Relaxed structures from a DFT study of these cases:
- an O vacancy with added H near the interface of amorphous Al2O3 on amorphous InGaZnO4
- an O vacancy near the interface of amorphous Al2O3 on amorphous InGaZnO4

They can include metastable forms and reference structures, such as a clean host or a free molecule. Learned potentials proposed many of the starting structures, and made any amorphous part.

A periodic cell (Al52Ga20HIn20O157Zn20, charge +3), relaxed in r2SCAN:
270
Lattice="11 0 0 0 11 0 0 0 25.6374" pbc="T T T"
Ga 8.383 3.684 0.225
O 0.414 9.759 0.342
O 7.747 9.751 0.399
In 2.657 4.127 0.545
In 3.791 7.413 0.481
Zn 3.597 0.85 0.738
O 1.534 7.357 0.705
O 5.911 7.359 0.93
In 10.907 6.007 1.026
Zn 8.063 0.685 1.12
In 9.487 8.947 1.115
O 8.95 5.172 1.161
Ga 5.851 5.393 1.214
O 5.844 3.293 1.268
O 9.233 2.435 1.437
O 3.974 5.526 1.359
Zn 0.183 2.769 1.548
O 0.525 0.878 1.726
O 2.932 2.381 1.695
Zn 1.595 8.943 1.904
O 4.841 0.299 2.132
O 0.917 4.426 2.139
O 3.435 8.507 2.326
Ga 5.663 1.916 2.424
O 9.713 7.369 2.543
O 9.106 10.448 2.575
O 7.327 1.365 3.002
O 6.459 5.619 3.027
Zn 8.566 5.631 3.048
Ga 10.707 0.158 3.181
Zn 8.85 2.577 3.388
Ga 2.903 1.945 3.482
O 1.186 6.714 3.504
O 0.57 9.498 3.475
In 4.332 9.941 3.604
Zn 3.077 7.121 3.799
O 4.702 2.539 3.903
Ga 1.468 4.882 3.87
Ga 10.78 7.793 4.002
O 6.224 9.191 4.023
Zn 5.144 4.554 4.095
O 2.796 0.275 4.208
O 9.334 4.205 4.22
In 7.697 10.662 4.253
O 1.76 3.029 4.373
O 3.35 5.248 4.388
O 10.185 1.321 4.511
In 6.377 7.221 4.503
O 3.264 8.628 5.026
O 8.256 6.718 5.098
Zn 1.713 9.836 5.072
O 6.424 3.886 5.447
Zn 0.071 2.932 5.516
Ga 5.623 2.238 5.601
O 6.554 0.694 5.737
O 0.881 4.92 5.733
O 10.837 8.027 5.775
O 8.93 9.997 5.753
In 8.475 4.72 6.053
O 5.242 6.686 6.142
In 2.754 3.986 6.266
O 4.027 2.207 6.52
O 1 10.615 6.7
In 9.96 0.52 6.788
Zn 0.441 6.445 6.795
In 8.891 8.109 6.788
O 9.605 2.69 6.94
Zn 2.655 0.839 7.023
In 3.983 8.128 6.95
O 1.394 2.52 7.088
O 4.231 10.263 7.238
O 9.597 6.105 7.443
Zn 5.71 5.346 7.515
O 1.892 7.584 7.599
In 6.443 10.737 7.64
O 7.075 8.688 7.761
O 4 4.437 7.862
O 7.438 4.46 7.856
Ga 0.918 9.177 7.898
O 8.424 0.398 8.268
O 6.017 1.842 8.462
In 8.029 2.547 8.532
Ga 4.343 2.671 8.485
O 10.203 8.84 8.478
In 0.248 3.066 8.75
O 3.294 1.11 8.998
O 10.932 0.975 9.094
Zn 8.615 5.487 9.081
O 4.235 8.254 9.058
Ga 3.899 10.161 9.139
O 1.993 9.704 9.344
O 5.917 6.066 9.36
Zn 2.304 7.532 9.614
O 9.48 3.769 9.654
In 6.337 8.122 9.673
O 5.7 10.378 9.757
Zn 1.601 0.517 9.96
O 1.668 3.884 10.002
Ga 10.021 7.885 10.101
O 8.341 7.052 10.217
In 9.386 0.171 10.278
O 4.514 3.383 10.314
O 0.514 6.891 10.381
Zn 6.007 1.266 10.47
Ga 4.731 5.245 10.467
O 7.907 1.692 10.563
O 3.214 6.346 10.817
Ga 2.871 2.984 11.163
O 9.729 9.35 11.215
O 2.119 1.376 11.569
In 1.187 5.284 11.628
In 9.133 2.956 11.718
O 3.388 9.344 11.8
Zn 7.535 6.358 12.006
Ga 4.217 7.503 12.002
O 5.894 8.473 11.959
O 5.434 5.914 12.111
O 10.104 0.973 12.165
O 5.198 1.217 12.203
O 10.996 3.554 12.333
O 8.162 4.634 12.447
Zn 4.972 10.329 12.373
O 2.82 4.154 12.559
Ga 0.81 1.289 12.847
Ga 9.776 8.995 13.031
O 8.288 7.823 13.225
Ga 2.239 9.133 13.257
O 0.496 8.291 13.371
Zn 4.331 4.839 13.471
O 3.195 7.381 13.498
Ga 5.98 1.992 13.64
O 0.466 5.596 13.612
O 7.862 2.175 13.684
Ga 6.665 8.482 13.779
O 1.44 10.783 13.77
O 5.891 3.792 13.982
Al 10.971 3.973 14.122
Al 7.71 4.109 14.073
O 6.221 10.235 14.072
O 0.495 2.217 14.411
O 9.495 10.073 14.497
Al 0.584 6.992 14.594
In 9.344 1.177 14.859
O 9.336 3.819 14.917
O 7.404 5.643 15.035
O 2.986 9.272 15.092
O 5.674 7.666 15.222
O 4.076 5.718 15.319
Al 3.553 7.547 15.307
O 5.323 1.498 15.351
Al 1.795 10.496 15.515
O 10.153 7.302 15.564
O 2.987 3.378 15.736
O 1.903 6.771 15.701
Al 6.167 10.982 15.678
Al 5.769 5.774 15.833
O 0.625 4.235 15.952
Al 2.397 5.046 16.033
Al 8.601 6.55 16.031
Al 9.77 9.051 15.954
Al 1.299 2.496 16.105
O 7.821 0.37 16.232
O 2.145 0.981 16.31
O 8.133 8.328 16.292
Al 4.549 2.804 16.36
O 0.373 9.753 16.37
O 10.421 1.909 16.658
Al 9.713 3.627 16.742
O 5.68 4.17 16.762
O 5.473 9.821 16.806
Al 6.466 8.287 16.897
O 8.879 5.227 17.215
O 8.005 2.905 17.297
O 3.883 7.711 17.27
O 6.599 6.468 17.371
Al 7.194 4.426 17.653
Al 7.895 1.238 17.773
O 2.436 5.235 17.804
Al 4.128 9.347 17.846
O 2.692 10.225 17.839
O 4.221 1.999 17.888
O 1.485 2.627 18.057
Al 0.916 9.662 18.093
Al 2.573 1.089 18.156
Al 2.646 6.904 18.292
O 10.275 3.59 18.548
O 1.305 8 18.526
O 6.431 0.679 18.595
O 10.151 9.176 18.648
Al 10.805 1.832 18.671
Al 1.135 4.337 18.693
O 6.719 8.609 18.669
O 0.802 0.276 18.874
O 9.207 0.855 18.885
O 0.115 5.788 19.008
Al 7.177 6.893 19.136
Al 9.416 5.12 19.257
O 8.913 6.908 19.309
Al 10.657 7.509 19.286
Al 5.043 1.667 19.448
O 7.382 4.868 19.363
Al 6.352 10.171 19.6
O 4.595 9.422 19.688
Al 9.354 10.305 19.741
O 3.337 1.004 19.912
O 3.409 6.787 19.901
O 1.958 4.255 20.336
O 5.874 2.971 20.445
O 5.942 6.579 20.39
O 0.423 1.978 20.494
O 7.825 9.989 20.561
Al 4.734 7.841 20.745
Al 0.879 0.26 20.771
Al 6.106 4.8 20.841
O 5.608 0.465 20.861
O 2.034 9.869 20.896
Al 3.74 10.586 20.939
O 9.654 4.784 20.99
O 0.023 7.577 21.02
Al 2.888 5.577 21.078
O 10.317 10.499 21.161
Al 1.325 3.06 21.468
O 4.35 4.786 21.746
Al 6.539 1.843 21.758
Al 10.952 5.851 21.826
Al 1.597 8.221 21.763
O 3.477 8.213 21.986
O 1.713 6.328 22.15
O 5.882 8.742 22.054
O 8.187 2.469 22.236
Al 7.423 9.631 22.246
O 7.063 5.038 22.423
Al 8.774 4.319 22.471
O 0.967 0.485 22.646
O 2.701 2.499 22.551
O 0.434 4.026 22.594
O 3.928 10.952 22.788
Al 4.122 3.492 22.939
Al 10.497 10.242 22.907
O 8.952 9.109 23.012
O 7.075 0.271 23.067
O 5.588 2.52 23.111
O 9.664 5.997 23.102
Al 2.495 0.886 23.294
O 0.66 8.864 23.255
Al 4.432 8.413 23.444
Al 8.528 1.582 23.774
Al 9.175 7.508 23.785
Al 5.424 0.12 23.864
Al 6.439 5.966 23.861
O 4.89 6.795 24.049
O 9.357 3.519 24.19
O 9.898 0.441 24.269
Al 0.163 3.685 24.257
O 7.507 7.328 24.354
O 5.465 9.461 24.538
O 4.076 3.73 24.685
O 2.914 8.699 24.663
Al 1.035 8.36 24.91
H 2.583 10.205 24.878
O 2.292 0.204 24.993
Al 5.709 2.856 25.063
O 5.016 1.18 25.167
O 7.488 2.054 25.181
O 0.733 2.297 25.183
O 6.657 4.71 25.158
O 0.965 4.926 25.18
O 10.222 7.631 25.223
Al 6.655 8.502 25.448
Al 0.428 0.56 25.54

A periodic cell (Al52Ga20HIn20O157Zn20, charge +3), relaxed in r2SCAN:
270
Lattice="11 0 0 0 11 0 0 0 25.6374" pbc="T T T"
Ga 8.361 3.673 0.172
O 7.647 9.694 0.38
O 0.409 9.841 0.388
In 2.595 4.026 0.452
Zn 3.565 0.686 0.607
In 3.66 7.315 0.691
O 5.811 7.288 0.847
O 1.432 7.449 0.854
In 10.89 6.037 0.994
In 9.457 8.996 1.042
Zn 7.959 0.678 1.079
O 8.985 5.14 1.144
Ga 5.805 5.308 1.139
O 5.865 3.216 1.219
O 3.934 5.388 1.372
O 9.104 2.428 1.486
O 3.062 2.35 1.609
Zn 0 2.837 1.609
O 0.577 0.972 1.838
Zn 1.537 9.075 1.935
O 0.895 4.442 2.123
O 4.65 0.243 2.174
Ga 5.518 1.864 2.365
O 3.346 8.481 2.448
O 9.612 7.401 2.508
O 9.062 10.472 2.536
O 7.184 1.3 2.978
O 6.427 5.586 2.981
Zn 8.534 5.593 2.987
Ga 10.641 0.196 3.186
Ga 2.819 2.025 3.352
Zn 8.666 2.557 3.402
O 0.521 9.55 3.53
O 1.102 6.719 3.577
In 4.29 9.883 3.662
O 4.631 2.544 3.878
Ga 1.397 4.886 3.858
Zn 2.977 7.118 3.934
Zn 5.088 4.535 4.033
Ga 10.66 7.797 3.953
O 6.178 9.145 4.045
O 9.255 4.173 4.212
In 7.64 10.635 4.225
O 1.675 3.008 4.342
O 2.84 0.396 4.372
O 3.287 5.226 4.395
O 10.075 1.313 4.546
In 6.365 7.164 4.481
O 8.252 6.725 5.102
O 3.184 8.667 5.106
H 3.272 0.76 5.177
Zn 1.432 9.481 5.281
Zn 10.964 2.97 5.5
O 6.338 3.888 5.452
Ga 5.558 2.23 5.591
O 6.492 0.679 5.717
O 0.831 4.914 5.734
O 10.853 8.075 5.735
O 8.87 9.966 5.735
In 8.439 4.723 6.053
O 5.197 6.697 6.126
In 2.704 3.936 6.223
O 3.911 2.087 6.454
In 9.874 0.539 6.733
Zn 0.431 6.471 6.786
In 8.858 8.116 6.812
O 0.921 10.62 6.77
O 9.524 2.707 6.924
In 4.004 8.154 7.002
O 1.298 2.553 7.098
Zn 2.425 0.896 7.247
O 4.227 10.262 7.29
O 9.584 6.135 7.432
Zn 5.671 5.338 7.494
O 1.849 7.646 7.618
In 6.416 10.741 7.645
O 3.988 4.364 7.784
O 7.039 8.687 7.781
O 7.412 4.482 7.852
Ga 0.873 9.223 8.04
O 8.41 0.404 8.263
O 5.996 1.847 8.435
In 8.006 2.561 8.538
Ga 4.325 2.659 8.496
O 10.149 8.847 8.523
In 0.228 3.088 8.812
O 3.266 1.131 9.048
O 10.945 0.996 9.143
Zn 8.594 5.503 9.077
O 4.21 8.264 9.107
Ga 3.894 10.168 9.193
O 5.869 6.078 9.329
O 1.983 9.74 9.426
Zn 2.3 7.516 9.63
O 9.45 3.789 9.652
In 6.329 8.123 9.709
O 5.698 10.397 9.771
O 1.687 3.899 10.011
Zn 1.573 0.528 10.079
O 8.319 7.051 10.231
Ga 9.994 7.886 10.153
In 9.386 0.174 10.292
O 4.517 3.394 10.304
O 0.505 6.904 10.382
Zn 6.015 1.264 10.49
Ga 4.742 5.251 10.493
O 7.911 1.696 10.561
O 3.217 6.35 10.834
Ga 2.883 3.007 11.187
O 9.728 9.361 11.251
O 2.163 1.399 11.63
In 9.139 2.955 11.743
In 1.204 5.315 11.652
O 3.414 9.362 11.811
Zn 7.544 6.37 12.048
Ga 4.236 7.515 12.014
O 5.918 8.476 11.965
O 5.451 5.923 12.114
O 10.151 0.991 12.153
O 5.212 1.23 12.216
O 10.982 3.625 12.313
O 8.159 4.637 12.444
Zn 4.985 10.341 12.426
O 2.846 4.187 12.565
Ga 0.843 1.266 12.895
Ga 9.8 9.014 13.08
O 8.312 7.836 13.239
Ga 2.266 9.137 13.276
O 0.52 8.303 13.382
Zn 4.351 4.849 13.505
O 3.216 7.381 13.502
O 0.498 5.631 13.629
Ga 6.008 2 13.65
O 7.894 2.176 13.68
Ga 6.695 8.493 13.81
O 1.478 10.781 13.803
O 5.918 3.799 13.984
Al 10.997 4.005 14.116
Al 7.733 4.125 14.081
O 6.251 10.25 14.072
O 0.565 2.28 14.384
O 9.516 10.086 14.543
Al 0.608 7.018 14.627
In 9.347 1.188 14.908
O 9.364 3.827 14.909
O 7.434 5.663 15.028
O 3.07 9.292 15.067
O 5.705 7.675 15.23
O 4.115 5.738 15.328
Al 3.605 7.564 15.316
O 5.35 1.504 15.352
O 10.177 7.322 15.596
Al 1.891 10.505 15.557
O 3.034 3.416 15.728
O 1.944 6.804 15.712
Al 6.19 10.986 15.689
Al 5.807 5.793 15.848
O 0.661 4.27 15.947
Al 2.431 5.075 16.04
Al 9.805 9.071 16.028
Al 1.345 2.533 16.081
Al 8.617 6.57 16.051
O 7.834 0.378 16.252
O 2.208 1.033 16.274
O 8.153 8.347 16.309
O 0.441 9.755 16.341
Al 4.583 2.819 16.36
O 10.486 1.935 16.617
Al 9.751 3.636 16.735
O 5.721 4.179 16.758
O 5.514 9.818 16.804
Al 6.501 8.299 16.946
O 8.906 5.224 17.203
O 8.037 2.888 17.288
O 3.928 7.726 17.271
O 6.648 6.473 17.373
Al 7.238 4.41 17.65
O 2.717 10.238 17.721
Al 7.884 1.226 17.812
O 2.484 5.251 17.809
Al 4.163 9.372 17.843
O 4.27 2.001 17.881
O 1.531 2.645 18.038
Al 2.619 1.107 18.127
Al 0.97 9.662 18.055
Al 2.697 6.921 18.302
O 10.319 3.601 18.525
O 1.354 8.018 18.527
O 10.173 9.172 18.542
O 6.452 0.616 18.645
Al 10.863 1.852 18.645
Al 1.169 4.353 18.683
O 6.738 8.579 18.724
O 0.851 0.271 18.836
O 9.287 0.892 18.815
O 0.141 5.806 18.955
Al 9.457 5.123 19.247
Al 7.212 6.868 19.161
O 8.95 6.912 19.322
Al 10.696 7.516 19.265
Al 5.083 1.617 19.441
O 7.447 4.847 19.354
O 4.559 9.44 19.634
Al 9.468 10.356 19.66
Al 6.373 10.075 19.768
O 3.353 0.977 19.881
O 3.444 6.804 19.91
O 1.954 4.275 20.34
O 5.931 2.939 20.417
O 5.948 6.502 20.369
O 0.466 1.981 20.453
O 7.975 10.198 20.509
Al 0.96 0.266 20.73
Al 4.822 7.856 20.698
Al 6.138 4.751 20.818
O 5.599 0.469 20.897
O 2.082 9.846 20.876
Al 3.771 10.571 20.947
O 9.729 4.767 20.97
O 0.094 7.571 20.994
Al 2.946 5.564 21.065
O 10.429 10.442 21.094
Al 1.345 3.048 21.47
O 6.135 8.867 21.544
Al 6.569 1.825 21.737
O 4.382 4.713 21.705
Al 1.659 8.228 21.746
Al 0.024 5.856 21.806
O 3.607 8.261 21.985
O 1.795 6.349 22.145
Al 7.576 9.66 22.133
O 8.236 2.405 22.231
Al 8.839 4.27 22.436
O 7.139 4.968 22.373
O 2.716 2.48 22.532
O 0.992 0.516 22.577
O 0.467 4.028 22.601
O 3.922 10.957 22.777
Al 4.145 3.443 22.918
Al 10.601 10.264 22.863
O 9.038 9.114 22.97
O 7.118 0.205 23.068
O 5.623 2.482 23.107
O 9.744 6.029 23.063
Al 2.496 0.857 23.318
O 0.751 8.894 23.261
Al 4.247 8.148 23.586
Al 8.5 1.432 23.726
Al 9.225 7.519 23.742
Al 6.535 5.878 23.801
Al 5.421 10.983 23.795
O 4.972 6.602 23.88
O 9.946 0.44 24.237
O 9.341 3.655 24.175
Al 0.123 3.811 24.268
O 7.559 7.275 24.317
O 5.46 9.277 24.328
O 4.09 3.61 24.679
O 2.902 8.367 24.717
Al 1.065 8.422 24.947
O 2.186 0.462 24.991
Al 5.719 2.724 25.022
O 7.532 2.004 25.134
O 6.696 4.664 25.149
O 1.014 5.052 25.133
O 5.139 1.003 25.184
O 10.241 7.683 25.199
O 0.559 2.475 25.33
Al 6.617 8.407 25.365
Al 0.496 0.669 25.567

A periodic cell (Al52Ga20HIn20O157Zn20, charge +1), relaxed in r2SCAN:
270
Lattice="11 0 0 0 11 0 0 0 25.6374" pbc="T T T"
Ga 8.313 3.703 0.312
O 7.574 9.468 0.325
O 0.346 9.885 0.35
In 2.554 3.877 0.486
Zn 6.839 0.229 0.614
O 5.648 7.161 0.64
Zn 3.641 0.54 0.796
O 1.492 7.591 0.938
Ga 5.729 5.235 1.093
O 8.942 5.304 1.068
In 10.934 6.088 1.126
O 5.873 3.196 1.178
In 3.564 7.32 1.176
In 9.427 9.091 1.164
O 3.866 5.272 1.33
O 9.105 2.632 1.602
O 3.072 2.192 1.685
Zn 10.995 2.86 1.678
O 0.421 0.961 1.771
Zn 1.807 9.745 1.848
O 5.404 0.281 2.058
O 0.933 4.453 2.149
Ga 5.733 2.034 2.546
O 9.737 7.457 2.522
O 8.871 10.499 2.633
O 6.412 5.566 2.862
Zn 8.469 5.743 2.956
O 4.318 7.708 3.086
Ga 10.463 0.252 3.168
O 0.52 9.668 3.437
In 4.189 9.88 3.401
Ga 2.858 1.997 3.492
Zn 8.814 2.749 3.52
O 1.21 6.705 3.608
O 7.149 1.835 3.689
O 4.623 2.65 3.908
Ga 1.385 4.857 3.936
Ga 10.864 7.92 3.93
Zn 5.059 4.669 4.016
O 9.299 4.45 4.236
O 2.938 0.38 4.319
O 1.604 2.991 4.324
In 6.101 7.378 4.29
O 6.049 9.455 4.28
Zn 2.976 7.071 4.393
In 7.55 10.859 4.357
O 10.089 1.405 4.548
O 3.252 5.134 4.562
O 7.968 6.899 5.026
Zn 1.619 10.094 5.047
O 3.037 8.805 5.173
Ga 5.698 2.357 5.54
O 6.243 4.136 5.507
Zn 0.078 2.895 5.619
O 10.735 8.063 5.716
O 0.839 4.89 5.831
O 8.864 10.079 5.756
O 6.686 0.923 6.046
In 8.292 4.963 5.964
O 5.087 6.795 6.083
In 2.76 4.018 6.369
O 4.118 2.301 6.572
Zn 0.342 6.5 6.737
In 8.77 8.194 6.692
O 0.927 10.696 6.757
In 9.884 0.503 6.852
Zn 2.755 0.872 7.031
In 3.975 8.283 6.982
O 1.464 2.506 7.141
O 9.698 2.624 7.07
Zn 5.649 5.381 7.383
O 9.458 6.224 7.372
O 4.228 10.375 7.351
O 1.828 7.606 7.605
O 7.416 4.456 7.806
O 7.018 8.772 7.799
In 6.415 10.819 7.779
Ga 0.881 9.207 7.881
O 3.981 4.497 7.999
O 8.426 0.405 8.415
In 8.04 2.576 8.54
Ga 4.358 2.703 8.531
O 10.161 8.877 8.46
O 6.029 1.897 8.643
In 0.235 3.076 8.764
Zn 8.539 5.538 9.021
O 3.294 1.159 9.072
O 4.213 8.306 9.096
Ga 3.875 10.206 9.247
O 10.904 1.053 9.311
O 5.91 6.095 9.277
O 1.961 9.727 9.351
O 9.452 3.853 9.646
Zn 2.257 7.561 9.589
In 6.319 8.135 9.672
O 5.663 10.418 9.911
Zn 1.602 0.536 9.986
O 1.658 3.909 10.007
Ga 9.986 7.935 10.073
O 8.314 7.086 10.213
Ga 4.684 5.268 10.344
In 9.358 0.216 10.422
O 4.501 3.4 10.376
O 0.473 6.936 10.391
Zn 5.992 1.392 10.568
O 7.923 1.748 10.66
O 3.182 6.37 10.782
Ga 2.84 3.005 11.184
O 9.745 9.368 11.265
O 2.119 1.384 11.608
In 1.192 5.338 11.613
In 9.154 3.052 11.7
O 3.408 9.339 11.801
O 5.413 5.904 12.024
Zn 7.494 6.362 11.971
Ga 4.22 7.492 11.972
O 5.917 8.442 11.974
O 5.165 1.229 12.27
O 10.979 3.649 12.294
Zn 5.05 10.316 12.294
O 10.072 1.009 12.437
O 8.116 4.653 12.459
O 2.798 4.189 12.569
Ga 0.87 1.246 12.924
Ga 9.803 8.937 13.068
O 8.306 7.78 13.237
Ga 2.289 9.122 13.279
Zn 4.34 4.86 13.424
O 0.541 8.28 13.398
O 3.239 7.36 13.499
O 0.552 5.614 13.64
Ga 5.942 2.02 13.691
O 7.808 2.197 13.746
Ga 6.688 8.455 13.789
O 1.491 10.753 13.833
O 5.873 3.826 14.022
Al 0.045 3.991 14.094
Al 7.728 4.089 14.081
O 6.263 10.212 14.057
O 0.758 2.357 14.352
O 9.51 10.003 14.536
Al 0.636 6.995 14.635
In 9.322 1.119 14.772
O 9.404 3.808 14.865
O 7.446 5.603 15.059
O 3.071 9.248 15.091
O 5.717 7.623 15.228
O 4.109 5.7 15.328
Al 3.619 7.521 15.31
O 5.335 1.462 15.387
O 10.192 7.275 15.592
Al 1.889 10.46 15.576
O 1.957 6.777 15.739
Al 6.195 10.939 15.667
O 3.044 3.38 15.78
Al 5.804 5.718 15.832
O 0.665 4.248 16.003
Al 8.638 6.518 16.046
Al 9.806 9.02 16.009
Al 1.37 2.5 16.07
Al 2.442 5.042 16.052
O 7.843 0.324 16.219
O 2.216 0.986 16.298
O 8.17 8.284 16.337
Al 4.582 2.773 16.396
O 0.437 9.702 16.363
O 10.495 1.879 16.533
Al 9.779 3.582 16.686
O 5.717 4.126 16.782
O 5.523 9.768 16.793
Al 6.5 8.236 16.932
O 8.926 5.173 17.199
O 8.05 2.836 17.251
O 3.944 7.677 17.279
O 6.644 6.41 17.374
Al 7.259 4.358 17.624
O 2.716 10.185 17.74
Al 7.895 1.171 17.772
O 2.5 5.206 17.828
Al 4.17 9.326 17.829
O 4.274 1.95 17.917
Al 2.619 1.06 18.139
O 1.526 2.591 18.052
Al 0.97 9.607 18.075
Al 2.707 6.878 18.304
O 10.315 3.539 18.506
O 1.362 7.964 18.548
O 6.473 0.555 18.639
Al 10.866 1.803 18.637
O 10.189 9.118 18.589
Al 1.156 4.311 18.658
O 6.729 8.515 18.717
O 0.845 0.222 18.848
O 9.295 0.842 18.792
O 0.128 5.763 18.917
Al 7.207 6.806 19.148
Al 9.457 5.069 19.222
O 7.465 4.769 19.337
O 8.943 6.856 19.334
Al 10.694 7.461 19.279
Al 5.104 1.542 19.458
O 4.548 9.369 19.626
Al 9.475 10.322 19.67
Al 6.374 10.005 19.764
O 3.331 0.918 19.893
O 3.445 6.748 19.92
O 1.898 4.249 20.349
O 5.945 6.411 20.348
O 5.99 2.83 20.433
O 0.443 1.933 20.464
O 7.978 10.148 20.5
Al 0.957 0.22 20.738
Al 4.833 7.785 20.687
Al 6.158 4.649 20.782
O 5.572 0.377 20.88
O 2.052 9.774 20.866
Al 3.742 10.495 20.927
O 9.761 4.732 20.956
O 0.099 7.497 21.016
Al 2.951 5.497 21.059
O 10.421 10.405 21.118
Al 1.311 3.01 21.479
O 6.162 8.784 21.507
O 4.38 4.596 21.644
Al 6.623 1.696 21.781
Al 0.044 5.797 21.828
Al 1.653 8.179 21.764
O 3.607 8.232 21.982
Al 7.589 9.607 22.128
O 8.281 2.358 22.246
O 1.823 6.297 22.167
O 7.18 4.87 22.311
Al 8.872 4.2 22.404
O 2.696 2.448 22.515
O 1.008 0.464 22.577
O 0.441 3.984 22.633
O 3.864 10.905 22.752
Al 4.147 3.373 22.905
Al 10.597 10.245 22.893
O 7.05 0.136 22.985
O 9.045 9.066 23.001
O 5.619 2.401 23.095
O 9.773 5.947 23.111
Al 2.487 0.852 23.337
O 0.76 8.847 23.308
Al 4.294 7.989 23.544
Al 6.557 5.755 23.726
O 4.992 6.447 23.654
Al 5.393 10.89 23.666
Al 9.243 7.459 23.784
Al 8.698 1.677 23.86
O 10.008 0.492 24.231
O 9.337 3.501 24.217
O 7.554 7.156 24.232
O 5.452 9.18 24.238
Al 0.121 3.869 24.325
O 4.064 3.477 24.673
O 2.962 8.447 24.739
H 3.061 9.416 24.837
O 2.23 0.414 25.012
Al 5.725 2.666 25
Al 0.922 8.418 25.044
O 5.169 0.84 25.141
O 6.681 4.573 25.081
O 7.499 1.932 25.17
O 0.997 5.107 25.189
O 0.673 2.518 25.327
O 10.213 7.695 25.261
Al 6.571 8.226 25.259
Al 0.489 0.701 25.556
